Relaxed structures from a DFT study of Cl on Se's site in free-standing monolayer GaSe

They can include metastable forms and reference structures, such as a clean host or a free molecule. Learned potentials proposed many of the starting structures, and made any amorphous part.

A slab (ClGa72Se71, charge +2, net moment 1 μB), relaxed in r2SCAN+rVV10:
144
Lattice="22.5035 0 0 -11.2517 19.4886 0 0 0 21" pbc="T T F"
Se 0 2.165 8.103
Se 3.767 2.162 8.097
Se 7.5 2.171 8.126
Se 11.251 2.171 8.128
Se 15.003 2.17 8.129
Se 18.735 2.161 8.102
Se -1.881 5.429 8.096
Se 1.881 5.429 8.096
Se 5.625 5.412 8.132
Se 16.877 5.411 8.137
Se -3.754 8.658 8.12
Se 0 8.66 8.115
Se 3.754 8.657 8.122
Se 7.494 8.659 8.149
Se -5.63 11.907 8.12
Se -1.881 11.903 8.138
Se 1.883 11.903 8.141
Se 5.63 11.907 8.124
Se 9.373 11.914 8.149
Se 13.129 11.915 8.15
Se -7.505 15.157 8.119
Se -3.759 15.157 8.14
Se 3.761 15.157 8.141
Se 7.504 15.157 8.123
Se 11.251 15.159 8.13
Se -9.365 18.394 8.096
Se -5.626 18.407 8.119
Se -1.877 18.417 8.143
Se 1.88 18.417 8.144
Se 5.626 18.407 8.123
Se 9.364 18.394 8.097
Se 9.371 5.408 8.151
Se 13.129 5.407 8.154
Se 11.25 8.66 8.185
Se 15.008 8.66 8.152
Se 0.002 15.16 8.174
Ga 1.891 3.256 9.197
Ga 20.614 3.257 9.197
Ga 11.251 19.47 9.196
Ga 3.751 0 9.265
Ga 7.49 0.01 9.287
Ga 11.253 0.014 9.294
Ga 15.013 0.01 9.292
Ga 18.752 -0.001 9.268
Ga 5.631 3.249 9.289
Ga 9.376 3.237 9.301
Ga 13.127 3.236 9.302
Ga 16.871 3.248 9.292
Ga -3.754 6.501 9.286
Ga 0 6.497 9.261
Ga 3.755 6.5 9.286
Ga 7.494 6.492 9.3
Ga 11.249 6.478 9.302
Ga 15.006 6.492 9.3
Ga -1.878 9.73 9.282
Ga 1.878 9.729 9.284
Ga 5.616 9.749 9.297
Ga -5.614 9.751 9.294
Ga 9.359 9.752 9.299
Ga 13.14 9.752 9.298
Ga -7.49 12.999 9.293
Ga -3.762 12.986 9.287
Ga 0 12.973 9.282
Ga 3.763 12.987 9.29
Ga 7.491 12.998 9.296
Ga 11.25 12.999 9.295
Ga -9.374 16.235 9.284
Ga -5.64 16.245 9.284
Ga 5.64 16.245 9.289
Ga 9.374 16.235 9.284
Ga -1.892 16.252 9.284
Ga 1.894 16.252 9.286
Ga 2.031 3.336 11.62
Ga 20.466 3.341 11.62
Ga 11.255 19.307 11.619
Ga 3.752 0 11.696
Ga 7.488 0.01 11.72
Ga 11.253 0.013 11.728
Ga 15.015 0.008 11.725
Ga 18.752 -0.001 11.699
Ga 9.374 3.238 11.734
Ga 13.128 3.236 11.735
Ga 5.636 3.253 11.726
Ga 16.866 3.252 11.729
Ga -0.001 6.497 11.693
Ga 3.76 6.503 11.723
Ga 7.495 6.493 11.735
Ga 11.249 6.478 11.74
Ga 15.007 6.493 11.735
Ga 18.743 6.505 11.723
Ga -1.877 9.729 11.715
Ga 1.877 9.728 11.716
Ga 5.615 9.748 11.73
Ga -5.614 9.751 11.727
Ga 9.359 9.752 11.737
Ga 13.141 9.753 11.737
Ga -7.49 13 11.727
Ga -3.761 12.986 11.721
Ga 0 12.973 11.722
Ga 3.763 12.987 11.724
Ga 7.491 12.999 11.729
Ga 11.25 12.998 11.73
Ga -5.64 16.247 11.717
Ga 5.64 16.246 11.721
Ga 9.375 16.228 11.721
Ga 13.13 16.228 11.72
Ga -1.892 16.251 11.724
Ga 1.894 16.251 11.726
Cl 0.006 2.164 12.559
Se 0 15.157 12.835
Se 3.726 2.161 12.885
Se 7.489 2.164 12.898
Se 11.25 2.165 12.904
Se 15.012 2.164 12.902
Se 18.777 2.161 12.887
Se -1.86 5.396 12.883
Se 1.859 5.394 12.88
Se 5.618 5.41 12.895
Se 9.369 5.406 12.888
Se 13.131 5.407 12.886
Se 16.885 5.411 12.893
Se 0 8.643 12.874
Se -3.744 8.655 12.894
Se 3.743 8.653 12.895
Se 7.49 8.66 12.886
Se 11.25 8.662 12.854
Se 15.012 8.663 12.881
Se -5.625 11.911 12.898
Se -1.879 11.899 12.866
Se 1.879 11.899 12.867
Se 5.626 11.909 12.9
Se 9.372 11.918 12.882
Se 13.131 11.92 12.878
Se -7.505 15.167 12.895
Se -3.761 15.159 12.867
Se 3.761 15.159 12.872
Se 7.507 15.166 12.896
Se 11.253 15.165 12.888
Se -9.383 18.426 12.883
Se -5.642 18.415 12.877
Se -1.883 18.414 12.87
Se 1.882 18.413 12.875
Se 5.643 18.414 12.882
Se 9.387 18.427 12.882

A slab (ClGa72Se71, charge +1), relaxed in r2SCAN+rVV10:
144
Lattice="22.5035 0 0 -11.2517 19.4886 0 0 0 21" pbc="T T F"
Se 0.001 2.166 8.1
Se 3.774 2.161 8.098
Se 7.507 2.167 8.14
Se 11.251 2.166 8.143
Se 14.996 2.167 8.135
Se 18.731 2.16 8.098
Se -1.882 5.437 8.098
Se 1.883 5.435 8.104
Se 5.633 5.417 8.139
Se 9.379 5.415 8.142
Se 13.124 5.415 8.142
Se 16.87 5.419 8.136
Se -3.754 8.668 8.136
Se 0.001 8.673 8.129
Se 3.755 8.667 8.138
Se 7.504 8.663 8.144
Se 11.252 8.662 8.145
Se 15 8.664 8.141
Se -5.626 11.91 8.143
Se -1.876 11.913 8.138
Se 1.876 11.912 8.139
Se 5.627 11.909 8.143
Se 9.376 11.906 8.142
Se 13.127 11.907 8.143
Se 11.252 15.149 8.136
Se -7.498 15.152 8.136
Se -3.748 15.156 8.139
Se 0 15.158 8.14
Se 3.749 15.156 8.138
Se 7.499 15.151 8.137
Se -9.359 18.389 8.102
Se -5.616 18.401 8.13
Se -1.872 18.405 8.137
Se 1.873 18.405 8.138
Se 5.617 18.401 8.126
Se 9.362 18.389 8.099
Ga 1.896 3.257 9.193
Ga 20.611 3.259 9.187
Ga 11.252 19.468 9.19
Ga 7.51 -0.001 9.296
Ga 11.252 0 9.302
Ga 14.996 0 9.294
Ga 5.638 3.252 9.289
Ga 9.382 3.253 9.304
Ga 13.122 3.253 9.303
Ga 16.863 3.253 9.285
Ga -0.001 6.508 9.265
Ga 3.763 6.507 9.29
Ga 7.512 6.502 9.304
Ga 11.251 6.499 9.307
Ga 14.992 6.503 9.302
Ga 18.742 6.507 9.286
Ga 5.632 9.747 9.305
Ga 9.379 9.743 9.308
Ga 13.125 9.743 9.307
Ga 16.871 9.747 9.303
Ga -1.878 9.752 9.296
Ga 1.879 9.751 9.297
Ga -3.75 12.993 9.302
Ga 0 12.994 9.301
Ga 3.751 12.992 9.303
Ga 7.502 12.986 9.304
Ga 11.252 12.981 9.303
Ga 15.002 12.986 9.304
Ga -5.622 16.234 9.296
Ga -1.873 16.24 9.301
Ga 1.875 16.24 9.301
Ga 5.622 16.235 9.295
Ga 9.374 16.225 9.287
Ga 13.131 16.225 9.287
Ga -7.49 19.485 9.265
Ga 7.492 19.482 9.263
Ga 2.032 3.334 11.616
Ga 20.461 3.347 11.61
Ga 11.254 19.303 11.613
Ga 7.507 -0.001 11.727
Ga 11.252 0 11.734
Ga 15 0 11.726
Ga 5.642 3.256 11.725
Ga 9.38 3.253 11.737
Ga 13.123 3.253 11.735
Ga 16.859 3.257 11.721
Ga -0.001 6.506 11.696
Ga 3.767 6.508 11.726
Ga 7.511 6.502 11.736
Ga 11.251 6.498 11.739
Ga 14.992 6.503 11.734
Ga 18.736 6.51 11.722
Ga -1.876 9.749 11.727
Ga 1.877 9.748 11.728
Ga 5.631 9.745 11.737
Ga 9.378 9.743 11.74
Ga 13.125 9.743 11.739
Ga 16.872 9.746 11.735
Ga -3.75 12.993 11.734
Ga 0 12.993 11.733
Ga 3.751 12.992 11.735
Ga 7.503 12.987 11.736
Ga 11.251 12.981 11.735
Ga 15.001 12.987 11.736
Ga -5.623 16.237 11.727
Ga -1.874 16.241 11.733
Ga 1.875 16.24 11.733
Ga 5.624 16.238 11.726
Ga 9.376 16.221 11.723
Ga 13.13 16.219 11.723
Ga -7.491 19.486 11.696
Ga 7.494 19.483 11.693
Cl 0.005 2.165 12.545
Se 3.727 2.161 12.881
Se 7.494 2.164 12.892
Se 11.252 2.165 12.897
Se 15.01 2.165 12.891
Se 18.776 2.161 12.874
Se -1.861 5.396 12.877
Se 1.859 5.393 12.874
Se 5.624 5.412 12.891
Se 9.377 5.414 12.902
Se 13.128 5.414 12.9
Se 16.879 5.413 12.888
Se 0 8.647 12.881
Se -3.746 8.657 12.892
Se 3.746 8.656 12.895
Se 7.501 8.661 12.902
Se 11.252 8.662 12.902
Se 15.003 8.661 12.901
Se -5.625 11.91 12.897
Se -1.874 11.906 12.895
Se 1.875 11.906 12.895
Se 5.626 11.91 12.899
Se 9.377 11.91 12.901
Se 13.127 11.91 12.901
Se -7.503 15.164 12.894
Se -3.753 15.16 12.895
Se 0.001 15.158 12.895
Se 3.754 15.161 12.894
Se 7.504 15.165 12.892
Se 11.252 15.16 12.89
Se -9.383 18.427 12.875
Se -5.638 18.413 12.88
Se -1.877 18.407 12.896
Se 1.88 18.408 12.893
Se 5.64 18.414 12.879
Se 9.386 18.429 12.875

A slab (ClGa72Se71, net moment 1 μB), relaxed in r2SCAN+rVV10:
144
Lattice="22.5035 0 0 -11.2517 19.4886 0 0 0 21" pbc="T T F"
Se 0.034 2.146 8.052
Se 3.779 2.157 8.112
Se 7.513 2.164 8.142
Se 18.72 2.154 8.06
Se -1.881 5.449 8.059
Se 1.877 5.421 8.128
Se 5.63 5.416 8.144
Se 3.751 8.662 8.149
Se 1.877 11.911 8.15
Se -7.494 15.149 8.143
Se -3.744 15.152 8.15
Se 11.252 15.154 8.146
Se -9.355 18.386 8.113
Se -5.61 18.397 8.136
Se -1.866 18.404 8.149
Se 9.372 18.401 8.129
Se 11.257 2.167 8.156
Se 15.003 2.174 8.16
Se 9.379 5.416 8.153
Se 13.128 5.415 8.163
Se 16.878 5.414 8.187
Se -3.757 8.657 8.16
Se -0.002 8.67 8.152
Se 7.501 8.664 8.154
Se 11.251 8.663 8.158
Se 15.002 8.661 8.163
Se -5.625 11.905 8.157
Se -1.874 11.907 8.155
Se 5.626 11.911 8.158
Se 9.375 11.91 8.155
Se 13.127 11.908 8.154
Se 0.004 15.156 8.152
Se 3.751 15.157 8.15
Se 7.502 15.159 8.151
Se 1.879 18.407 8.155
Se 5.618 18.405 8.153
Ga 0.015 0.004 9.219
Ga -1.875 3.249 9.179
Ga 1.88 3.234 9.219
Ga 7.512 -0.002 9.302
Ga 11.258 0.002 9.314
Ga 15 0.016 9.316
Ga 18.749 0.029 9.277
Ga 5.64 3.248 9.294
Ga 9.384 3.249 9.31
Ga 13.135 3.248 9.322
Ga 16.916 3.246 9.336
Ga -3.729 6.465 9.336
Ga -0.026 6.486 9.275
Ga 3.751 6.495 9.301
Ga 7.505 6.498 9.31
Ga 11.254 6.497 9.318
Ga 14.999 6.499 9.331
Ga -5.621 9.739 9.322
Ga -1.89 9.74 9.316
Ga 1.873 9.747 9.309
Ga 5.625 9.744 9.314
Ga 9.377 9.745 9.316
Ga 13.129 9.743 9.319
Ga -7.498 12.986 9.312
Ga -3.749 12.987 9.314
Ga 0 12.991 9.313
Ga 3.747 12.995 9.314
Ga 7.502 12.995 9.315
Ga 11.253 12.989 9.312
Ga -9.369 16.229 9.295
Ga -5.619 16.233 9.302
Ga -1.87 16.238 9.31
Ga 1.877 16.242 9.313
Ga 5.623 16.242 9.31
Ga 9.378 16.241 9.302
Ga -7.488 19.481 9.276
Ga 19.861 3.692 11.402
Ga 1.963 3.264 11.648
Ga 11.282 19.405 11.648
Ga 7.509 -0.002 11.733
Ga 11.255 0.001 11.746
Ga 14.999 0.015 11.749
Ga 18.753 0.044 11.711
Ga 5.639 3.249 11.727
Ga 9.375 3.249 11.741
Ga -0.038 6.475 11.71
Ga 3.744 6.485 11.733
Ga 7.5 6.498 11.741
Ga 11.248 6.498 11.749
Ga -1.889 9.741 11.748
Ga 1.868 9.743 11.738
Ga 5.621 9.74 11.746
Ga 9.374 9.747 11.747
Ga -7.502 12.994 11.743
Ga -3.749 12.989 11.746
Ga 0 12.991 11.744
Ga 3.747 12.995 11.745
Ga 7.503 13 11.747
Ga 11.25 12.993 11.743
Ga -9.37 16.229 11.728
Ga -5.62 16.236 11.734
Ga -1.871 16.239 11.742
Ga 1.877 16.242 11.744
Ga 5.625 16.248 11.739
Ga 9.383 16.252 11.735
Ga -7.486 19.481 11.708
Ga 13.12 3.247 11.754
Ga 16.877 3.248 11.771
Ga -3.75 6.498 11.771
Ga 14.99 6.504 11.761
Ga 13.124 9.748 11.75
Ga -5.628 9.752 11.754
Cl 0.116 2.099 12.619
Se 18.753 2.147 12.948
Se 3.749 2.157 12.877
Se 7.496 2.162 12.896
Se 11.238 2.165 12.907
Se 14.969 2.161 12.93
Se -1.859 5.424 12.947
Se 1.847 5.369 12.866
Se 5.619 5.407 12.894
Se 9.368 5.413 12.904
Se 13.113 5.415 12.915
Se 16.86 5.425 12.92
Se 0 8.642 12.881
Se 3.74 8.646 12.898
Se -3.763 8.693 12.93
Se 7.496 8.661 12.905
Se 11.246 8.665 12.909
Se 14.995 8.673 12.916
Se -5.632 11.922 12.908
Se -1.872 11.91 12.905
Se 1.875 11.905 12.904
Se 5.625 11.91 12.902
Se 9.375 11.915 12.906
Se 13.124 11.918 12.906
Se -7.5 15.165 12.898
Se -3.749 15.16 12.901
Se 0.002 15.157 12.903
Se 3.755 15.161 12.905
Se 7.51 15.176 12.9
Se 11.255 15.168 12.896
Se -9.369 18.413 12.877
Se -5.626 18.407 12.886
Se -1.876 18.405 12.901
Se 1.877 18.403 12.906
Se 5.643 18.417 12.882
Se 9.401 18.454 12.867

A slab (ClGa72Se71, net moment 1 μB), relaxed in r2SCAN+rVV10:
144
Lattice="22.5035 0 0 -11.2517 19.4886 0 0 0 21" pbc="T T F"
Se 3.826 2.116 7.963
Se 1.87 5.503 7.96
Se 0.061 2.202 8.109
Se 7.533 2.161 8.085
Se 11.273 2.164 8.105
Se 15.021 2.164 8.127
Se 5.633 5.418 8.069
Se 9.392 5.417 8.091
Se 13.141 5.416 8.121
Se 16.887 5.415 8.14
Se -3.748 8.651 8.144
Se -0.009 8.672 8.114
Se 3.763 8.69 8.085
Se 7.512 8.674 8.091
Se 11.264 8.67 8.114
Se 15.01 8.664 8.135
Se -5.627 11.91 8.144
Se -1.88 11.91 8.127
Se 1.874 11.92 8.109
Se 5.635 11.928 8.105
Se 9.385 11.922 8.121
Se 13.132 11.917 8.135
Se -7.509 15.167 8.145
Se -3.752 15.153 8.127
Se 0.001 15.158 8.121
Se 3.755 15.164 8.122
Se 7.51 15.175 8.127
Se 11.258 15.167 8.139
Se -5.621 18.393 8.116
Se -1.867 18.4 8.11
Se 1.884 18.406 8.122
Se 5.634 18.411 8.137
Se 18.782 2.169 8.183
Se -1.874 5.389 8.173
Se -9.396 18.421 8.174
Se 9.394 18.432 8.182
Ga 2.045 3.346 9.14
Ga 5.625 3.237 9.21
Ga 3.739 6.499 9.209
Ga 7.506 6.499 9.237
Ga 3.769 0.03 9.256
Ga 7.51 0.004 9.26
Ga 11.255 0.002 9.272
Ga 15.004 0.001 9.29
Ga 0.013 0.084 9.306
Ga -1.797 3.218 9.305
Ga 13.136 3.248 9.276
Ga 9.392 3.251 9.254
Ga 16.879 3.255 9.302
Ga -3.749 6.492 9.314
Ga 0.035 6.497 9.253
Ga 11.256 6.5 9.267
Ga 15.006 6.498 9.293
Ga -5.621 9.743 9.301
Ga -1.873 9.748 9.291
Ga 1.883 9.749 9.259
Ga 9.381 9.747 9.267
Ga 13.131 9.748 9.289
Ga 5.636 9.756 9.255
Ga -7.501 12.999 9.301
Ga -3.747 12.994 9.295
Ga 0.001 12.992 9.28
Ga 3.754 12.993 9.272
Ga 7.505 13.001 9.277
Ga 11.255 12.997 9.293
Ga -9.38 16.247 9.315
Ga -5.621 16.241 9.291
Ga -1.874 16.241 9.28
Ga 1.876 16.24 9.281
Ga 5.628 16.242 9.29
Ga 9.384 16.241 9.302
Ga 7.495 19.485 9.319
Ga 5.608 3.243 11.646
Ga 1.94 3.272 11.556
Ga 3.733 6.476 11.645
Ga 3.755 0.046 11.69
Ga 7.501 0.011 11.691
Ga 11.243 0.002 11.704
Ga 13.114 3.248 11.708
Ga 20.547 3.234 11.745
Ga 9.378 3.251 11.684
Ga 16.834 3.252 11.73
Ga 0.041 6.473 11.688
Ga 7.502 6.497 11.667
Ga 11.249 6.499 11.699
Ga 15 6.5 11.725
Ga 18.754 6.482 11.745
Ga -5.621 9.74 11.733
Ga -1.868 9.737 11.72
Ga 1.884 9.736 11.691
Ga 5.627 9.742 11.685
Ga 9.376 9.742 11.699
Ga 13.128 9.746 11.72
Ga -7.503 13.001 11.734
Ga -3.747 12.994 11.726
Ga 0 12.987 11.712
Ga 3.748 12.983 11.704
Ga 7.494 12.982 11.708
Ga 11.253 12.992 11.725
Ga -5.627 16.25 11.721
Ga -1.879 16.242 11.712
Ga 1.868 16.236 11.712
Ga 5.615 16.23 11.722
Ga 9.359 16.205 11.73
Ga 13.115 16.253 11.746
Ga 11.201 19.439 11.746
Ga 3.735 19.485 11.722
Ga 7.469 19.47 11.747
Se 3.751 2.196 12.842
Se 7.499 2.179 12.83
Se 1.897 5.385 12.837
Se 5.62 5.41 12.799
Se 9.369 5.416 12.844
Se 3.759 8.648 12.829
Se 7.5 8.654 12.844
Se 11.242 2.168 12.862
Se 14.973 2.161 12.886
Se 18.69 2.158 12.902
Se -1.838 5.387 12.881
Se 13.118 5.413 12.869
Se 16.869 5.412 12.899
Se 0.014 8.641 12.853
Se -3.739 8.653 12.893
Se 11.248 8.66 12.866
Se 15 8.663 12.887
Se -5.623 11.912 12.887
Se -1.87 11.904 12.88
Se 1.875 11.898 12.862
Se 5.622 11.898 12.862
Se 9.372 11.904 12.869
Se 13.126 11.909 12.887
Se 3.739 15.146 12.872
Se 7.483 15.137 12.886
Se -7.504 15.174 12.893
Se -3.751 15.163 12.881
Se -0.005 15.154 12.871
Se 11.246 15.154 12.899
Se -5.634 18.426 12.855
Se -1.884 18.411 12.863
Se 1.86 18.402 12.872
Se 5.598 18.39 12.898
Se 9.34 18.36 12.901
Se -9.381 18.457 12.881
Cl -0.386 1.95 13.04

A slab (ClGa72Se71, net moment 1 μB), relaxed in r2SCAN+rVV10:
144
Lattice="22.5035 0 0 -11.2517 19.4886 0 0 0 21" pbc="T T F"
Se 0.036 2.145 8.055
Se 3.781 2.155 8.11
Se 7.516 2.162 8.139
Se 18.722 2.151 8.057
Se -1.878 5.448 8.057
Se 1.881 5.418 8.127
Se 5.633 5.414 8.142
Se 3.754 8.659 8.147
Se 1.88 11.908 8.147
Se -7.491 15.147 8.139
Se -3.74 15.15 8.145
Se 0.007 15.154 8.148
Se 3.754 15.155 8.147
Se 7.505 15.156 8.147
Se 11.256 15.151 8.142
Se -9.352 18.385 8.11
Se -5.607 18.395 8.131
Se -1.863 18.402 8.145
Se 9.375 18.399 8.127
Se 11.26 2.165 8.152
Se 15.006 2.172 8.159
Se 9.383 5.413 8.151
Se 13.132 5.413 8.161
Se 16.882 5.411 8.185
Se -3.754 8.656 8.159
Se 0.001 8.667 8.15
Se 7.504 8.662 8.151
Se 11.255 8.66 8.155
Se 15.005 8.658 8.161
Se -5.622 11.903 8.152
Se -1.871 11.905 8.151
Se 5.629 11.908 8.154
Se 9.378 11.907 8.151
Se 13.131 11.905 8.151
Se 1.882 18.405 8.151
Se 5.622 18.403 8.15
Ga 0.019 0.001 9.219
Ga -1.874 3.248 9.177
Ga 1.884 3.232 9.219
Ga 11.261 0 9.31
Ga 15.003 0.012 9.313
Ga 18.752 0.026 9.274
Ga 5.643 3.246 9.291
Ga 9.387 3.247 9.307
Ga 13.137 3.246 9.32
Ga 16.918 3.244 9.334
Ga -3.726 6.464 9.334
Ga -0.023 6.484 9.274
Ga 3.755 6.493 9.299
Ga 7.509 6.496 9.308
Ga 11.258 6.495 9.316
Ga 15.004 6.496 9.33
Ga -5.619 9.738 9.32
Ga -1.885 9.738 9.313
Ga 1.876 9.744 9.307
Ga 5.628 9.742 9.311
Ga 9.38 9.742 9.313
Ga 13.132 9.74 9.316
Ga -7.495 12.984 9.307
Ga -3.746 12.985 9.31
Ga 0.003 12.989 9.309
Ga 3.751 12.992 9.31
Ga 7.505 12.992 9.311
Ga 11.256 12.987 9.308
Ga -9.365 16.227 9.291
Ga -5.615 16.231 9.298
Ga -1.867 16.236 9.306
Ga 1.881 16.24 9.309
Ga 5.627 16.24 9.307
Ga 9.381 16.239 9.299
Ga -7.484 19.479 9.273
Ga -3.737 19.485 9.298
Ga 19.86 3.692 11.398
Ga 1.966 3.261 11.647
Ga 11.286 19.404 11.647
Ga 11.259 -0.001 11.742
Ga 15.003 0.012 11.746
Ga 18.756 0.042 11.708
Ga 5.642 3.247 11.724
Ga 9.379 3.247 11.738
Ga -0.035 6.472 11.708
Ga 3.748 6.483 11.732
Ga 7.503 6.495 11.739
Ga 11.252 6.496 11.747
Ga -1.885 9.739 11.746
Ga 1.872 9.74 11.736
Ga 5.624 9.738 11.743
Ga 9.377 9.744 11.744
Ga 13.128 9.745 11.747
Ga -7.498 12.991 11.738
Ga -3.746 12.987 11.742
Ga 0.004 12.989 11.74
Ga 3.751 12.993 11.742
Ga 7.506 12.997 11.743
Ga 11.254 12.992 11.739
Ga -9.367 16.227 11.724
Ga -5.617 16.234 11.729
Ga -1.868 16.236 11.737
Ga 1.88 16.24 11.74
Ga 5.628 16.246 11.736
Ga 9.387 16.25 11.731
Ga -7.483 19.478 11.705
Ga -3.74 19.484 11.729
Ga 13.123 3.245 11.752
Ga 16.881 3.246 11.769
Ga -3.747 6.495 11.769
Ga 14.994 6.501 11.76
Ga -5.624 9.75 11.752
Cl 0.122 2.096 12.621
Se 18.757 2.145 12.945
Se 3.753 2.154 12.874
Se 7.499 2.16 12.893
Se 11.241 2.162 12.905
Se 14.973 2.159 12.927
Se -1.855 5.42 12.945
Se 1.85 5.367 12.864
Se 5.623 5.405 12.892
Se 9.371 5.41 12.902
Se 13.117 5.413 12.914
Se 16.864 5.422 12.919
Se 0.003 8.64 12.88
Se 3.744 8.644 12.896
Se -3.759 8.691 12.927
Se 7.5 8.658 12.902
Se 11.249 8.664 12.906
Se 14.998 8.671 12.914
Se -5.628 11.921 12.905
Se -1.868 11.909 12.902
Se 1.879 11.903 12.901
Se 5.629 11.908 12.899
Se 9.379 11.913 12.902
Se 13.127 11.916 12.902
Se -7.497 15.163 12.893
Se -3.746 15.158 12.896
Se 0.006 15.155 12.899
Se 3.758 15.159 12.901
Se 7.514 15.173 12.896
Se 11.258 15.166 12.892
Se -9.365 18.41 12.874
Se -5.623 18.404 12.883
Se -1.873 18.403 12.896
Se 1.88 18.401 12.902
Se 5.647 18.415 12.88
Se 9.405 18.451 12.864

A slab (ClGa72Se71, charge +1), relaxed in HSE06:
144
Lattice="22.6561 0 0 -11.328 19.6207 0 0 0 21" pbc="T T F"
Se 0 2.18 8.1
Se 3.8 2.175 8.093
Se 7.559 2.181 8.132
Se 11.329 2.181 8.137
Se 15.098 2.181 8.133
Se 18.857 2.175 8.096
Se -1.895 5.473 8.095
Se 1.896 5.474 8.095
Se 5.672 5.454 8.131
Se 9.443 5.452 8.136
Se 13.214 5.452 8.137
Se 16.985 5.454 8.132
Se -3.78 8.725 8.132
Se 0 8.73 8.124
Se 3.781 8.726 8.131
Se 7.555 8.722 8.136
Se 11.328 8.72 8.138
Se 15.102 8.722 8.136
Se -5.664 11.99 8.137
Se -1.888 11.993 8.133
Se 1.889 11.993 8.133
Se 5.665 11.99 8.137
Se 9.44 11.988 8.136
Se 13.217 11.988 8.136
Se -7.549 15.254 8.132
Se -3.774 15.259 8.133
Se 0.001 15.261 8.135
Se 3.775 15.259 8.133
Se 7.55 15.255 8.133
Se 11.328 15.253 8.132
Se -9.423 18.513 8.095
Se -5.655 18.526 8.124
Se -1.885 18.53 8.133
Se 1.886 18.53 8.134
Se 5.656 18.526 8.125
Se 9.424 18.513 8.095
Ga 1.911 3.283 9.176
Ga 20.748 3.283 9.177
Ga 11.328 19.596 9.177
Ga 7.56 -0.001 9.284
Ga 11.328 0 9.29
Ga 15.097 0 9.285
Ga 5.679 3.276 9.276
Ga 9.446 3.275 9.291
Ga 13.211 3.275 9.292
Ga 16.977 3.276 9.277
Ga 7.563 6.546 9.29
Ga 11.328 6.543 9.293
Ga 15.094 6.547 9.291
Ga 0 6.552 9.254
Ga 3.789 6.552 9.276
Ga 18.868 6.551 9.276
Ga -1.891 9.817 9.284
Ga 1.892 9.817 9.284
Ga 5.671 9.813 9.291
Ga 9.443 9.809 9.293
Ga 13.214 9.809 9.293
Ga 16.986 9.813 9.291
Ga -3.776 13.08 9.29
Ga 0 13.082 9.289
Ga 3.777 13.081 9.29
Ga 7.553 13.073 9.291
Ga 11.328 13.068 9.29
Ga 15.104 13.074 9.291
Ga -5.659 16.344 9.284
Ga 1.887 16.35 9.289
Ga 5.66 16.345 9.285
Ga 9.438 16.335 9.277
Ga 13.22 16.334 9.276
Ga -1.886 16.35 9.289
Ga -7.542 19.616 9.254
Ga 7.543 19.615 9.255
Ga 2.058 3.367 11.624
Ga 20.593 3.371 11.624
Ga 11.329 19.422 11.624
Ga 7.557 -0.001 11.74
Ga 11.328 0.001 11.747
Ga 15.1 0 11.741
Ga 5.685 3.279 11.737
Ga 9.445 3.275 11.748
Ga 13.212 3.275 11.749
Ga 16.97 3.28 11.738
Ga 0 6.55 11.709
Ga 7.563 6.547 11.747
Ga 15.093 6.547 11.748
Ga 3.794 6.554 11.737
Ga 18.861 6.555 11.737
Ga -1.889 9.814 11.74
Ga 1.89 9.814 11.74
Ga 5.671 9.812 11.748
Ga 16.986 9.812 11.748
Ga -3.776 13.08 11.747
Ga 0 13.081 11.745
Ga 3.777 13.081 11.747
Ga 7.554 13.074 11.748
Ga 11.328 13.068 11.747
Ga 15.103 13.074 11.748
Ga -5.661 16.347 11.74
Ga 5.662 16.348 11.741
Ga 9.438 16.328 11.738
Ga 13.22 16.327 11.737
Ga -1.887 16.351 11.746
Ga 1.888 16.35 11.746
Ga -7.543 19.616 11.71
Ga 7.545 19.616 11.711
Ga 11.328 6.543 11.751
Ga 9.443 9.809 11.751
Ga 13.214 9.809 11.751
Cl 0.001 2.18 12.539
Se 3.756 2.177 12.885
Se 7.547 2.179 12.898
Se 11.328 2.18 12.904
Se 15.109 2.179 12.9
Se 18.9 2.177 12.886
Se -1.876 5.435 12.885
Se 1.876 5.434 12.883
Se 5.664 5.45 12.896
Se 9.44 5.451 12.906
Se 13.216 5.451 12.907
Se 16.993 5.45 12.897
Se -3.772 8.717 12.899
Se 0 8.706 12.887
Se 3.773 8.717 12.899
Se 7.553 8.72 12.906
Se 11.328 8.72 12.907
Se 15.104 8.721 12.907
Se -5.663 11.991 12.903
Se -1.887 11.987 12.9
Se 1.888 11.987 12.9
Se 5.664 11.991 12.903
Se 9.441 11.99 12.906
Se 13.216 11.99 12.906
Se -7.553 15.265 12.9
Se -3.778 15.263 12.9
Se 0 15.261 12.901
Se 3.779 15.263 12.901
Se 7.555 15.266 12.899
Se 11.329 15.261 12.897
Se -9.446 18.549 12.884
Se -5.676 18.538 12.887
Se -1.891 18.532 12.901
Se 1.892 18.532 12.901
Se 5.677 18.538 12.888
Se 9.448 18.55 12.886
